Relaxed crystal structures

Nb2RuB2 (P4/mnc), relaxed in PBEsol:
{"group": "P4/mnc", "cell": {"a": 5.871, "c": 6.76}, "sites": [["Nb", "8h", 0.1667, 0.313, 0], ["Ru", "4e", 0, 0, 0.2786], ["B", "8g", 0.1125, 0.6125, 0.25]]}

NbNi2B2 (I4/mmm), relaxed in r2SCAN:
{"group": "I4/mmm", "cell": {"a": 3.326, "c": 8.725}, "sites": [["Nb", "2a", 0, 0, 0], ["Ni", "4d", 0, 0.5, 0.25], ["B", "4e", 0, 0, 0.3983]]}

NbNi2B2 (C2/m), relaxed in r2SCAN:
{"group": "C2/m", "cell": {"a": 8.298, "b": 3.168, "c": 8.919, "beta": 121.73}, "sites": [["Nb", "4i", 0.9154, 0, 0.1057], ["Ni", "4i", 0.3018, 0, 0.2838], ["Ni", "4i", 0.1108, 0, 0.4485], ["B", "4i", 0.6229, 0, 0.1062], ["B", "4i", 0.6336, 0, 0.3149]]}

LuNb2B4 (Immm), relaxed in r2SCAN:
{"group": "Immm", "cell": {"a": 3.163, "b": 3.437, "c": 14.373}, "sites": [["Lu", "2a", 0, 0, 0], ["Nb", "4j", 0.5, 0, 0.1861], ["B", "4i", 0, 0, 0.4325], ["B", "4j", 0.5, 0, 0.3652]]}
